Relaxed point defects in KBiO3 (P-31c)

Each is one defect in a periodic cell, named by the atoms that it adds and removes. Nearby atoms may have rearranged, and its site needn't be the most stable one. Unless it was free, the lattice is the bulk crystal's, which may come from another functional.

O in place of one Bi atom (Bi11K12O37, charge -1), loosely relaxed in r2SCAN:
60
Lattice="8.5349 4.9276 0 0 9.8552 0 0 0 12.2621" pbc="T T T"
K 2.822 1.77 0.472
K 5.736 6.532 0.463
K 8.469 11.436 0.476
O 6.619 8.616 1.64
O 0.629 1.502 1.713
O 1.275 4.7 1.666
O 4.052 3.653 1.795
O 6.81 4.57 1.807
O 6.215 11.561 1.786
O 3.623 6.653 1.981
O 1.079 8.318 1.984
O 3.781 9.707 1.985
Bi 0.053 0.084 2.95
Bi 2.754 4.941 2.943
Bi 5.701 9.798 2.918
Bi 5.694 3.297 3.065
Bi 2.832 8.218 3.162
O 8.528 8.215 3.831
O 4.576 8.598 4.341
O 1.318 3.648 4.411
O 4.263 4.3 4.368
O 2.296 6.526 4.355
O 8.186 6.882 4.419
O 7.573 9.145 4.393
O 1.651 9.522 4.365
O 5.528 11.405 4.361
O 7.279 13.865 4.369
K 2.952 11.558 5.449
K 5.68 6.471 5.467
K 8.42 11.541 5.465
K 2.825 8.219 6.637
K 5.686 3.297 6.653
K 0.004 3.28 6.803
O 1.164 1.27 7.939
O 3.4 3.284 7.947
O 1.148 5.309 7.935
O 6.826 5.278 7.95
O 3.997 6.225 7.937
O 0.534 8.213 7.944
O 6.219 8.213 7.944
O 3.986 10.211 7.944
O 6.83 11.169 7.953
Bi 2.838 1.645 9.178
Bi 2.835 4.935 9.184
Bi 8.532 4.931 9.194
Bi 5.681 6.579 9.178
Bi 5.681 9.855 9.191
Bi 8.532 11.506 9.181
O 2.195 3.284 10.38
O 4.568 5.231 10.398
O 1.727 6.306 10.392
O 7.409 6.296 10.396
O 5.046 8.206 10.392
O 7.427 10.142 10.392
O 1.734 10.153 10.403
O 4.554 11.205 10.406
O 7.927 13.137 10.409
K 5.695 3.288 11.803
K 2.836 8.238 11.915
K 8.514 8.201 12.112

O in place of one Bi atom (Bi11K12O37, charge -3), loosely relaxed in r2SCAN:
60
Lattice="8.5349 4.9276 0 0 9.8552 0 0 0 12.2621" pbc="T T T"
K 2.878 1.744 0.509
K 5.735 6.578 0.533
K 8.408 11.401 0.537
O 6.581 8.792 1.395
O 0.58 1.4 1.515
O 6.78 4.538 1.73
O 6.109 11.574 1.732
O 1.245 4.879 1.905
O 1.085 8.318 1.914
O 3.78 9.616 1.877
O 3.941 3.572 1.972
O 3.659 6.614 2.127
Bi 0.015 0.079 2.873
Bi 5.669 9.779 2.864
Bi 5.716 3.309 3.063
Bi 2.749 4.902 3.234
Bi 2.786 8.233 3.153
O 8.104 7.953 3.785
O 7.67 6.624 4.222
O 1.653 9.693 4.244
O 7.494 13.565 4.214
O 7.205 8.885 4.343
O 5.559 11.409 4.329
O 4.667 4.55 4.377
O 4.432 8.787 4.363
O 2.331 6.7 4.502
O 1.92 3.859 4.763
K 8.406 11.155 5.246
K 3.114 11.518 5.433
K 5.447 6.72 5.575
K 0.111 3.161 6.489
K 5.83 13.208 6.54
K 2.703 8.316 6.602
O 1.117 5.245 7.943
O 1.179 1.285 7.969
O 3.513 3.283 7.976
O 6.834 5.283 7.997
O 3.982 6.316 7.97
O 0.521 8.233 7.973
O 6.335 8.22 7.983
O 4.001 10.182 7.959
O 6.823 11.198 7.958
Bi 2.852 4.941 9.157
Bi 0.002 6.574 9.173
Bi 5.7 6.597 9.203
Bi 5.711 9.863 9.196
Bi 2.875 11.505 9.183
Bi 0.007 0.019 9.251
O 2.232 3.29 10.38
O 4.568 5.256 10.405
O 1.731 6.294 10.379
O 7.417 6.318 10.446
O 5.035 8.225 10.386
O 1.78 10.145 10.414
O 7.444 10.151 10.4
O 4.586 11.219 10.408
O 7.937 13.127 10.437
K 5.664 3.323 11.836
K 2.822 8.176 11.954
K 0.106 3.369 12.199

O in place of one Bi atom (Bi11K12O37, charge +2, atomic moments summing to 0.9 μB), loosely relaxed in r2SCAN:
60
Lattice="8.5349 4.9276 0 0 9.8552 0 0 0 12.2621" pbc="T T T"
K 5.788 6.32 0.3
K 2.705 1.691 0.437
K 0.199 6.519 0.449
O 1.414 4.3 1.543
O 4.224 3.549 1.604
O 3.604 6.676 1.671
O 1.287 8.684 1.687
O 6.942 4.385 1.772
O 4.055 9.623 1.868
O 6.569 11.338 2.028
O 6.729 8.014 2.202
Bi 2.904 4.952 2.656
Bi 2.945 8.216 2.972
Bi 5.661 13.03 3.039
Bi 0.002 9.578 3.072
O 6.802 7.046 3.217
Bi 5.715 9.798 3.158
O 8.182 6.739 3.505
O 0.039 4.296 3.791
O 2.197 6.55 3.97
O 4.314 4.435 4.154
O 4.571 8.475 4.328
O 1.71 9.486 4.274
O 5.059 11.444 4.301
O 7.262 13.506 4.385
O 1.146 4.156 4.519
O 7.469 9.542 4.627
K 2.73 1.852 5.599
K 5.62 6.359 5.634
K 0.212 6.699 5.758
K 2.974 8.306 6.683
K 5.701 12.997 6.717
K 8.484 8.197 6.86
O 1.228 1.24 7.878
O 3.411 3.282 7.936
O 6.881 5.249 7.883
O 4.01 6.22 7.936
O 6.16 8.193 7.889
O 4.088 10.296 7.902
O 1.184 5.256 7.98
O 0.654 8.18 7.961
O 6.941 11.098 7.955
Bi 5.728 6.533 9.135
Bi 0.053 9.838 9.139
Bi 2.893 4.913 9.197
Bi 0.066 6.561 9.217
Bi 5.734 9.841 9.188
Bi 2.877 11.488 9.163
O 7.468 6.27 10.33
O 2.286 3.257 10.399
O 4.654 5.172 10.365
O 1.776 6.239 10.439
O 5.245 8.16 10.419
O 1.723 10.209 10.398
O 4.518 11.063 10.448
O 8.04 13.144 10.411
O 7.415 10.232 10.466
K 2.969 8.278 11.645
K 8.523 8.247 11.743
K 5.784 12.96 11.653

O in place of one Bi atom (Bi11K12O37, charge -2, atomic moments summing to 0.9 μB), loosely relaxed in r2SCAN:
60
Lattice="8.5349 4.9276 0 0 9.8552 0 0 0 12.2621" pbc="T T T"
K 2.874 1.734 0.491
K 5.747 6.602 0.516
K 8.408 11.386 0.525
O 6.637 8.764 1.49
O 0.592 1.431 1.562
O 6.113 11.587 1.73
O 6.769 4.57 1.758
O 3.941 3.581 1.949
O 1.184 4.833 1.927
O 1.078 8.294 1.933
O 3.79 9.608 1.87
O 3.646 6.602 2.076
Bi 0.035 0.068 2.873
Bi 5.671 9.806 2.865
Bi 5.704 3.314 3.067
Bi 2.811 8.211 3.142
Bi 2.74 4.912 3.162
O 8.184 8.031 3.775
O 7.802 6.714 4.249
O 1.671 9.649 4.247
O 4.487 8.742 4.336
O 5.559 11.411 4.329
O 7.438 13.653 4.251
O 4.54 4.479 4.402
O 7.294 8.957 4.37
O 2.353 6.649 4.482
O 1.794 3.767 4.657
K 8.405 11.267 5.274
K 3.107 11.489 5.445
K 5.492 6.665 5.557
K 0.088 3.196 6.586
K 2.721 8.281 6.61
K 5.802 13.2 6.582
O 1.126 5.264 7.939
O 1.17 1.281 7.966
O 3.478 3.287 7.959
O 6.837 5.281 7.992
O 3.989 6.292 7.959
O 0.527 8.232 7.972
O 6.311 8.219 7.972
O 3.993 10.185 7.958
O 6.827 11.19 7.956
Bi 0.007 0.015 9.244
Bi 2.863 1.652 9.181
Bi 2.846 4.94 9.161
Bi 0.001 6.577 9.178
Bi 5.699 6.598 9.198
Bi 5.705 9.86 9.193
O 2.229 3.292 10.38
O 4.566 5.255 10.397
O 1.73 6.292 10.382
O 7.417 6.312 10.437
O 5.036 8.224 10.388
O 7.44 10.148 10.398
O 1.769 10.152 10.415
O 4.583 11.223 10.398
O 7.938 13.131 10.435
K 5.674 3.334 11.825
K 2.81 8.184 11.932
K 0.086 3.34 12.184

K in place of one O atom (Bi12K13O35, charge +1), loosely relaxed in r2SCAN:
60
Lattice="8.5349 4.9276 0 0 9.8552 0 0 0 12.2621" pbc="T T T"
K 5.678 6.748 0.481
K 8.393 11.206 0.457
K 2.953 11.465 0.483
O 0.475 1.519 1.504
O 6.676 4.518 1.565
O 1.221 8.197 1.624
O 4.03 9.443 1.821
O 6.183 11.53 1.838
O 6.873 8.621 1.891
O 3.839 3.534 2.01
O 3.545 6.503 2.023
O 1.062 4.561 2.1
Bi 0.031 9.641 2.434
Bi 5.64 3.33 3.037
Bi 2.867 8.203 3.061
Bi 5.718 9.866 3.114
Bi 0.005 3.113 3.222
Bi 2.802 4.934 3.267
O 1.602 9.747 3.883
O 7.482 13.689 4.038
O 4.684 4.724 4.325
O 2.172 6.703 4.377
O 4.343 8.805 4.43
O 5.401 11.596 4.403
O 7.2 9.255 4.498
O 1.795 3.647 4.553
K 3.095 11.367 5.525
K 8.255 11.42 5.466
K 5.654 6.897 5.58
K 0.056 0.119 6.005
K 5.512 3.43 6.686
K 2.821 8.026 6.73
K 0.178 3.507 6.777
O 3.277 3.301 7.92
O 1.235 5.508 7.885
O 4.093 6.142 7.892
O 6.301 8.216 7.912
O 3.928 10.191 7.919
O 6.827 11.264 7.916
O 6.879 5.271 8.022
O 0.565 8.325 8.029
O 1.08 1.355 8.058
Bi 5.688 9.885 9.102
Bi 2.845 1.667 9.191
Bi 2.848 4.966 9.193
Bi 5.7 6.606 9.179
Bi 8.525 11.552 9.176
Bi 8.53 4.963 9.375
O 5.062 8.259 10.324
O 7.433 10.124 10.301
O 4.588 11.218 10.344
O 2.311 3.308 10.432
O 4.532 5.351 10.433
O 1.663 6.234 10.431
O 7.355 6.305 10.494
O 1.753 10.221 10.495
O 7.94 13.121 10.495
K 5.585 3.328 11.73
K 2.867 8.138 11.746
K 0.067 3.301 11.81

K in place of one O atom (Bi12K13O35, charge +3), relaxed in r2SCAN:
60
Lattice="8.5349 4.9276 0 0 9.8552 0 0 0 12.2621" pbc="T T T"
K 8.385 11.418 0.296
K 5.762 6.667 0.407
K 2.81 11.46 0.452
O 1.273 8.337 1.604
O 6.761 4.455 1.657
O 1.223 4.727 1.786
O 6.868 8.686 1.787
O 3.933 3.494 1.942
O 4.008 9.534 1.863
O 0.352 1.663 2.01
O 3.666 6.544 1.957
O 6.366 11.475 1.981
Bi 0.028 9.567 2.642
Bi 0.045 3.509 2.933
Bi 2.902 8.174 3.031
Bi 2.911 4.947 3.102
Bi 5.66 9.848 3.146
Bi 5.661 13.104 3.104
O 1.627 9.614 4.02
O 2.146 6.594 4.233
O 7.418 13.661 4.202
O 1.661 3.554 4.253
O 4.595 4.602 4.348
O 4.437 8.631 4.394
O 7.293 9.117 4.427
O 5.329 11.502 4.452
K 8.311 11.385 5.576
K 3.023 11.485 5.64
K 5.613 6.713 5.702
K 0.061 0.146 6.094
K 5.537 3.384 6.807
K 2.839 8.059 6.755
K 0.114 3.482 6.854
O 3.234 3.3 7.912
O 1.228 5.508 7.855
O 4.082 6.138 7.896
O 6.242 8.217 7.898
O 3.913 10.216 7.927
O 6.834 11.209 7.874
O 6.871 5.297 8.028
O 0.551 8.333 8.013
O 1.068 1.373 8.091
Bi 5.672 9.887 9.106
Bi 8.513 11.555 9.141
Bi 2.832 1.675 9.215
Bi 2.832 4.971 9.183
Bi 5.687 6.614 9.191
Bi 8.519 4.963 9.385
O 7.405 10.171 10.296
O 4.503 5.378 10.442
O 1.633 6.229 10.41
O 5.117 8.267 10.363
O 4.569 11.205 10.367
O 2.339 3.321 10.455
O 7.344 6.29 10.51
O 1.725 10.232 10.525
O 7.899 13.12 10.462
K 0.04 3.369 11.639
K 5.548 3.347 11.702
K 2.898 8.119 11.669

K in place of one O atom (Bi12K13O35, charge -1), loosely relaxed in r2SCAN:
60
Lattice="8.5349 4.9276 0 0 9.8552 0 0 0 12.2621" pbc="T T T"
K 5.695 6.619 0.508
K 8.424 11.432 0.504
K 2.968 11.454 0.453
O 0.591 1.696 1.421
O 6.698 4.436 1.646
O 1.17 8.409 1.767
O 6.83 8.6 1.783
O 3.964 9.463 1.845
O 6.181 11.471 1.824
O 3.464 6.519 1.945
O 3.87 3.52 1.964
O 1.061 4.673 2.016
Bi 0.001 0.027 2.711
Bi 0.023 3.147 3.035
Bi 2.83 8.183 3.1
Bi 5.69 9.808 3.07
Bi 5.663 13.119 3.063
Bi 2.819 4.911 3.2
O 1.765 9.554 4.246
O 4.612 4.656 4.329
O 4.504 8.533 4.333
O 7.304 13.519 4.286
O 1.755 3.578 4.43
O 2.215 6.593 4.382
O 7.257 9.28 4.398
O 5.237 11.475 4.351
K 8.333 11.384 5.435
K 5.676 6.704 5.61
K 3.034 11.453 5.582
K 0.013 0.093 6.033
K 5.569 3.34 6.616
K 2.853 8.099 6.626
K 0.136 3.517 6.676
O 3.342 3.324 7.915
O 1.203 5.458 7.896
O 4.066 6.221 7.911
O 6.322 8.224 7.919
O 3.938 10.211 7.907
O 6.853 11.242 7.891
O 1.064 1.404 8.041
O 6.847 5.259 8.032
O 0.602 8.339 8.028
Bi 5.692 9.899 9.107
Bi 2.845 1.692 9.171
Bi 2.849 4.984 9.185
Bi 5.698 6.629 9.192
Bi 8.532 11.57 9.171
Bi 8.533 4.986 9.37
O 5.045 8.28 10.34
O 7.407 10.199 10.335
O 4.592 11.256 10.327
O 2.287 3.323 10.408
O 4.546 5.344 10.432
O 1.677 6.279 10.424
O 7.366 6.346 10.491
O 1.783 10.209 10.46
O 7.919 13.146 10.477
K 5.601 3.324 11.775
K 0.049 3.404 11.785
K 2.853 8.165 11.833

K in place of one O atom (Bi12K13O35, charge -3), loosely relaxed in r2SCAN:
60
Lattice="8.5349 4.9276 0 0 9.8552 0 0 0 12.2621" pbc="T T T"
K 3 11.513 0.395
K 5.63 6.663 0.498
K 8.461 11.391 0.474
O 0.649 1.687 1.451
O 6.712 4.503 1.646
O 6.847 8.643 1.708
O 6.168 11.523 1.707
O 1.178 8.397 1.81
O 3.955 9.483 1.785
O 3.903 3.603 1.881
O 3.412 6.544 1.899
O 1.078 4.659 1.994
Bi 0.027 0.053 2.733
Bi 5.71 9.867 2.973
Bi 5.678 13.132 3.011
Bi 8.525 8.118 3.067
Bi 2.879 8.213 3.103
Bi 2.831 4.924 3.165
O 4.662 8.467 4.203
O 5.011 11.484 4.169
O 4.623 4.625 4.291
O 1.857 9.533 4.325
O 7.317 9.604 4.269
O 7.283 13.36 4.291
O 2.391 6.613 4.421
O 1.751 3.695 4.452
K 0.042 6.493 5.531
K 2.973 1.75 5.623
K 5.35 6.59 5.752
K 8.467 5.009 6.035
K 8.495 8.411 6.634
K 5.683 13.05 6.585
K 2.829 8.316 6.663
O 1.271 1.436 7.82
O 4.043 10.3 7.824
O 6.882 11.132 7.846
O 3.511 3.409 7.95
O 1.147 5.266 7.949
O 6.654 5.37 7.894
O 0.498 8.159 7.87
O 6.225 8.236 7.891
O 3.871 6.391 8.012
Bi 2.892 1.72 9.103
Bi 5.692 9.899 9.101
Bi 8.526 11.517 9.148
Bi 2.826 4.979 9.205
Bi 5.628 6.645 9.191
Bi 8.528 4.99 9.362
O 4.691 11.369 10.244
O 4.925 8.332 10.303
O 7.434 10.078 10.291
O 2.26 3.316 10.376
O 4.493 5.337 10.446
O 1.671 6.258 10.427
O 1.972 10.271 10.42
O 7.166 6.399 10.545
O 7.958 12.982 10.505
K 5.678 3.395 11.734
K 0.038 3.315 11.777
K 2.767 8.2 11.804

K in place of one O atom (Bi12K13O35, charge +2, atomic moments summing to 0.8 μB), loosely relaxed in r2SCAN:
60
Lattice="8.5349 4.9276 0 0 9.8552 0 0 0 12.2621" pbc="T T T"
K 8.371 11.397 0.345
K 5.731 6.678 0.434
K 2.876 11.458 0.462
O 6.691 4.481 1.643
O 1.245 8.296 1.648
O 0.454 1.683 1.814
O 6.847 8.68 1.78
O 1.168 4.783 1.896
O 3.985 9.507 1.86
O 6.269 11.494 1.909
O 3.879 3.51 1.982
O 3.65 6.543 2.017
Bi 0.017 9.638 2.609
Bi 0.042 3.419 2.957
Bi 5.65 3.271 3.085
Bi 2.868 8.185 3.07
Bi 5.665 9.85 3.113
Bi 2.876 4.956 3.177
O 1.637 9.641 4.041
O 7.405 13.652 4.181
O 1.676 3.559 4.327
O 2.171 6.619 4.33
O 4.596 4.604 4.377
O 4.42 8.679 4.405
O 7.266 9.136 4.423
O 5.357 11.511 4.431
K 8.28 11.382 5.511
K 5.622 6.75 5.642
K 3.05 11.444 5.582
K 0.049 0.121 6.074
K 5.539 3.379 6.745
K 2.831 8.049 6.724
K 0.153 3.482 6.79
O 3.256 3.297 7.906
O 1.229 5.493 7.865
O 4.087 6.148 7.894
O 6.283 8.208 7.9
O 3.923 10.202 7.916
O 6.84 11.224 7.881
O 6.871 5.267 8.039
O 0.571 8.328 8.03
O 1.07 1.367 8.085
Bi 5.685 9.881 9.094
Bi 2.843 1.668 9.199
Bi 2.844 4.966 9.179
Bi 5.697 6.607 9.186
Bi 8.523 11.549 9.151
Bi 8.527 4.96 9.391
O 5.087 8.263 10.338
O 7.419 10.149 10.292
O 4.59 11.215 10.342
O 2.339 3.312 10.441
O 4.521 5.36 10.434
O 1.653 6.232 10.412
O 7.355 6.3 10.508
O 1.748 10.221 10.516
O 7.912 13.115 10.475
K 5.554 3.338 11.731
K 0.063 3.359 11.689
K 2.891 8.115 11.734

K in place of one Bi atom (Bi11K13O36, charge -4), loosely relaxed in r2SCAN:
60
Lattice="8.5349 4.9276 0 0 9.8552 0 0 0 12.2621" pbc="T T T"
K 6.04 6.582 0.619
K 2.661 11.192 0.614
K 8.375 11.795 0.618
O 0.492 2.029 1.611
O 6.511 4.356 1.615
O 1.519 8.425 1.59
O 6.847 8.67 1.834
O 4.093 9.465 1.821
O 6.17 11.459 1.842
O 3.764 3.388 1.897
O 1.058 4.885 1.883
O 3.71 6.493 1.873
Bi 2.845 4.935 3.009
Bi 2.918 8.175 3.047
Bi 5.616 3.249 3.073
Bi 0.003 3.365 3.076
Bi 5.694 9.862 3.124
K 8.533 14.772 3.065
O 4.768 8.318 4.23
O 4.822 11.424 4.249
O 1.697 3.754 4.311
O 4.456 4.543 4.304
O 2.371 6.534 4.285
O 7.475 9.815 4.257
O 8.06 6.951 4.53
O 2.025 9.279 4.511
O 7.023 13.337 4.532
K 2.487 1.651 5.508
K 5.882 6.276 5.515
K 0.17 6.859 5.515
K 3.15 8.125 6.484
K 8.446 8.517 6.507
K 5.465 12.915 6.503
O 6.224 8.166 7.898
O 3.963 10.232 7.899
O 6.883 11.149 7.896
O 1.06 1.421 8.018
O 3.393 3.29 8.027
O 6.766 5.132 8.016
O 1.161 5.272 8.024
O 3.985 6.21 8.025
O 0.711 8.217 8.019
Bi 5.687 9.849 9.114
Bi 5.711 6.555 9.196
Bi 2.82 11.482 9.197
Bi 8.534 11.521 9.196
Bi 8.532 14.776 9.196
Bi 2.843 4.921 9.278
O 7.47 6.349 10.375
O 5.141 8.219 10.366
O 1.762 10.059 10.376
O 7.373 10.194 10.365
O 4.546 11.137 10.366
O 7.819 13.143 10.372
O 2.306 3.239 10.494
O 4.567 5.307 10.495
O 1.648 6.22 10.497
K 5.388 3.198 11.902
K 0.086 3.593 11.9
K 3.067 7.982 11.88

K in place of one Bi atom (Bi11K13O36, charge -2, atomic moments summing to 1.7 μB), loosely relaxed in r2SCAN:
60
Lattice="8.5349 4.9276 0 0 9.8552 0 0 0 12.2621" pbc="T T T"
K 5.908 6.659 0.531
K 8.388 11.642 0.539
K 2.784 11.294 0.552
O 1.452 8.336 1.634
O 0.596 2.02 1.717
O 6.46 4.462 1.698
O 6.863 8.685 1.806
O 4.078 9.447 1.781
O 6.161 11.489 1.834
O 3.838 3.444 1.898
O 1.109 4.839 1.86
O 3.687 6.473 1.865
Bi 2.864 4.938 3.043
Bi 2.938 8.141 2.999
Bi 0 3.454 3.065
K 0.001 9.793 3.064
Bi 5.67 9.864 3.088
Bi 5.596 13.066 3.138
O 4.7 8.367 4.231
O 1.672 3.754 4.323
O 2.371 6.561 4.297
O 7.425 9.763 4.271
O 4.843 11.396 4.263
O 4.452 4.517 4.352
O 7.938 6.946 4.415
O 2.068 9.386 4.433
O 7.083 13.263 4.494
K 2.627 1.727 5.597
K 5.747 6.363 5.581
K 0.144 6.717 5.589
K 3.027 8.16 6.553
K 8.479 8.393 6.562
K 5.552 12.99 6.576
O 6.231 8.18 7.919
O 3.972 10.222 7.924
O 6.872 11.147 7.922
O 1.087 1.393 8.006
O 3.395 3.285 8.01
O 6.786 5.165 8
O 1.155 5.266 8.002
O 3.991 6.213 7.999
O 0.679 8.21 8.01
Bi 5.691 9.851 9.144
Bi 2.847 4.923 9.248
Bi 0.001 6.581 9.196
Bi 5.709 6.556 9.191
Bi 0.001 9.849 9.196
Bi 2.829 11.485 9.201
O 7.452 6.322 10.386
O 5.143 8.212 10.381
O 1.75 10.096 10.393
O 7.383 10.191 10.39
O 4.546 11.14 10.393
O 7.858 13.137 10.382
O 2.307 3.253 10.474
O 4.564 5.296 10.47
O 1.667 6.221 10.469
K 5.507 3.232 11.837
K 0.06 3.465 11.834
K 2.986 8.066 11.814

K in place of one Bi atom (Bi11K13O36, charge -3, atomic moments summing to 0.8 μB), relaxed in r2SCAN:
60
Lattice="8.5349 4.9276 0 0 9.8552 0 0 0 12.2621" pbc="T T T"
K 6.023 6.589 0.605
K 2.676 11.206 0.601
K 8.369 11.773 0.603
O 0.494 2.017 1.636
O 6.516 4.363 1.638
O 1.504 8.413 1.624
O 6.845 8.669 1.835
O 4.084 9.469 1.831
O 6.168 11.459 1.845
O 3.773 3.404 1.879
O 1.065 4.876 1.867
O 3.693 6.501 1.86
Bi 2.846 4.937 3.004
Bi 5.592 3.234 3.072
Bi 0.003 3.394 3.067
Bi 2.948 8.164 3.057
Bi 5.693 9.862 3.126
K 8.534 14.772 3.065
O 1.695 3.747 4.3
O 4.459 4.546 4.295
O 2.373 6.533 4.284
O 4.764 8.332 4.253
O 7.472 9.8 4.268
O 4.838 11.426 4.264
O 8.055 6.941 4.502
O 2.019 9.29 4.489
O 7.034 13.332 4.504
K 2.505 1.658 5.523
K 5.864 6.283 5.529
K 0.17 6.841 5.528
K 3.12 8.137 6.511
K 8.455 8.487 6.524
K 5.488 12.935 6.524
O 6.221 8.172 7.903
O 3.97 10.236 7.903
O 6.88 11.145 7.902
O 1.068 1.412 8.015
O 3.391 3.292 8.024
O 6.771 5.142 8.013
O 1.16 5.27 8.022
O 3.986 6.206 8.02
O 0.699 8.215 8.016
Bi 5.687 9.849 9.12
Bi 5.708 6.556 9.195
Bi 2.823 11.484 9.197
Bi 8.533 11.518 9.196
Bi 8.533 14.775 9.196
Bi 2.844 4.922 9.272
O 7.464 6.34 10.377
O 5.142 8.219 10.369
O 1.76 10.07 10.38
O 7.372 10.195 10.369
O 4.546 11.134 10.372
O 7.832 13.142 10.376
O 2.312 3.244 10.489
O 4.561 5.31 10.491
O 1.652 6.218 10.49
K 5.415 3.209 11.879
K 0.08 3.56 11.875
K 3.044 8.007 11.863

K in place of one Bi atom (Bi11K13O36, charge -1, atomic moments summing to 2.5 μB), loosely relaxed in r2SCAN:
60
Lattice="8.5349 4.9276 0 0 9.8552 0 0 0 12.2621" pbc="T T T"
K 5.871 6.771 0.449
K 8.437 11.538 0.469
K 2.721 11.341 0.595
O 1.447 8.391 1.494
O 6.903 8.775 1.726
O 4.141 9.445 1.657
O 0.504 1.933 1.78
O 6.229 4.623 1.826
O 1.203 4.805 1.814
O 3.753 6.447 1.882
O 3.953 3.492 1.972
O 6.315 11.598 1.972
Bi 2.928 8.138 2.832
Bi 0.011 3.485 2.992
Bi 5.666 9.881 3.033
Bi 2.877 4.964 3.098
K 0.005 9.699 3.084
Bi 5.611 13.069 3.324
O 2.234 6.663 4.189
O 4.589 8.422 4.174
O 1.608 3.797 4.337
O 7.93 6.894 4.318
O 2.313 9.558 4.324
O 7.361 9.633 4.292
O 4.819 11.357 4.278
O 4.371 4.497 4.501
O 7.081 13.327 4.672
K 5.743 6.404 5.568
K 0.08 6.57 5.643
K 2.7 1.862 5.685
K 3.006 8.18 6.52
K 8.469 8.299 6.597
K 5.605 13.03 6.754
O 6.205 8.169 7.898
O 3.976 10.208 7.939
O 6.887 11.092 7.915
O 1.111 1.355 8.003
O 3.376 3.262 8.015
O 1.148 5.222 7.996
O 6.819 5.196 7.964
O 3.981 6.2 7.977
O 0.68 8.184 8.002
Bi 2.848 4.907 9.24
Bi 5.702 6.542 9.169
Bi 0.005 6.551 9.19
Bi 0.006 9.826 9.191
Bi 5.69 9.828 9.154
Bi 2.839 11.463 9.227
O 7.437 6.285 10.378
O 5.162 8.188 10.383
O 1.722 10.114 10.425
O 7.392 10.159 10.39
O 4.56 11.125 10.417
O 7.849 13.112 10.372
O 2.342 3.241 10.491
O 4.567 5.279 10.452
O 1.658 6.181 10.469
K 2.943 8.103 11.668
K 0.08 3.377 11.778
K 5.516 3.246 11.888

Bi in place of one O atom (Bi13K12O35, charge +1), loosely relaxed in r2SCAN:
60
Lattice="8.5349 4.9276 0 0 9.8552 0 0 0 12.2621" pbc="T T T"
K 2.876 1.693 0.415
K 5.744 6.605 0.487
K 8.452 11.477 0.457
O 0.405 1.68 1.24
O 6.714 4.436 1.743
O 6.748 8.688 1.74
O 1.223 8.421 1.81
O 1.09 4.691 1.906
O 6.286 11.53 1.941
O 3.922 3.512 1.972
O 3.521 6.569 1.973
O 3.817 9.644 2.013
Bi 0.024 0.112 2.586
Bi 8.522 8.152 2.94
Bi 2.824 4.912 3.14
Bi 5.654 9.844 3.103
Bi 5.661 3.285 3.155
Bi 2.821 8.164 3.176
O 1.729 3.586 4.337
O 4.603 4.671 4.342
O 2.189 6.555 4.368
O 4.461 8.582 4.39
O 7.209 9.199 4.379
O 5.318 11.505 4.438
O 7.278 13.61 4.649
O 1.714 9.375 4.68
K 8.305 11.27 5.39
K 5.738 6.749 5.547
K 3.061 11.52 5.568
Bi 0.044 9.78 5.918
K 0.144 3.491 6.639
K 5.508 3.368 6.712
K 2.971 8.035 6.688
O 0.437 8.427 7.661
O 1.252 5.488 7.794
O 6.836 11.203 7.81
O 1.12 1.329 7.908
O 3.25 3.324 7.866
O 6.908 5.334 7.919
O 4.121 6.116 7.865
O 6.301 8.231 7.904
O 3.957 10.226 7.888
Bi 8.528 11.552 9.024
Bi 2.865 1.696 9.133
Bi 5.69 9.902 9.091
Bi 2.851 4.98 9.154
Bi 5.69 6.631 9.158
Bi 0.008 0.108 9.269
O 1.7 6.37 10.291
O 5.066 8.277 10.326
O 7.42 10.257 10.268
O 4.597 11.281 10.304
O 7.95 13.165 10.271
O 2.239 3.323 10.356
O 4.562 5.309 10.393
O 7.376 6.335 10.42
O 1.784 10.182 10.362
K 8.51 8.394 11.708
K 5.661 3.31 11.789
K 2.893 8.194 11.851

Bi in place of one O atom (Bi13K12O35, charge +3), loosely relaxed in r2SCAN:
60
Lattice="8.5349 4.9276 0 0 9.8552 0 0 0 12.2621" pbc="T T T"
K 8.422 11.692 0.419
K 2.849 1.669 0.452
K 5.757 6.548 0.494
O 0.381 1.899 1.519
O 6.748 8.751 1.643
O 1.198 4.935 1.76
O 6.78 4.453 1.877
O 3.993 3.541 1.957
O 3.597 6.638 2.042
O 1.166 8.575 1.974
O 6.311 11.499 1.995
O 3.799 9.655 2.071
Bi 0.016 3.547 2.69
Bi 8.519 5.117 2.891
Bi 2.901 4.936 3.099
Bi 5.619 9.824 3.113
Bi 5.698 13.108 3.217
Bi 2.799 8.178 3.258
O 1.609 3.455 4.062
O 7.305 9.02 4.277
O 4.494 4.506 4.44
O 2.178 6.481 4.372
O 4.505 8.562 4.425
O 5.408 11.434 4.501
O 1.689 9.339 4.748
O 7.272 13.708 4.665
K 8.251 11.246 5.404
K 3.059 11.564 5.522
K 5.692 6.611 5.557
Bi 0.071 9.74 6.156
K 0.155 3.437 6.654
K 5.5 3.31 6.802
K 3.011 8.002 6.757
O 3.184 3.277 7.842
O 1.242 5.444 7.801
O 4.157 6.025 7.844
O 0.495 8.359 7.768
O 6.865 11.149 7.82
O 1.105 1.234 7.946
O 6.314 8.178 7.913
O 3.972 10.217 7.879
O 6.961 5.264 7.961
Bi 2.877 1.66 9.144
Bi 2.854 4.941 9.142
Bi 5.688 9.859 9.099
Bi 8.53 11.482 9.057
Bi 5.689 6.586 9.166
Bi 0.013 0.049 9.382
O 1.706 6.336 10.292
O 5.056 8.232 10.321
O 7.397 10.228 10.3
O 4.598 11.236 10.316
O 7.938 13.091 10.31
O 2.279 3.29 10.367
O 4.553 5.277 10.393
O 1.785 10.184 10.436
O 7.347 6.273 10.474
K 8.53 8.354 11.587
K 5.619 3.295 11.814
K 2.916 8.152 11.886
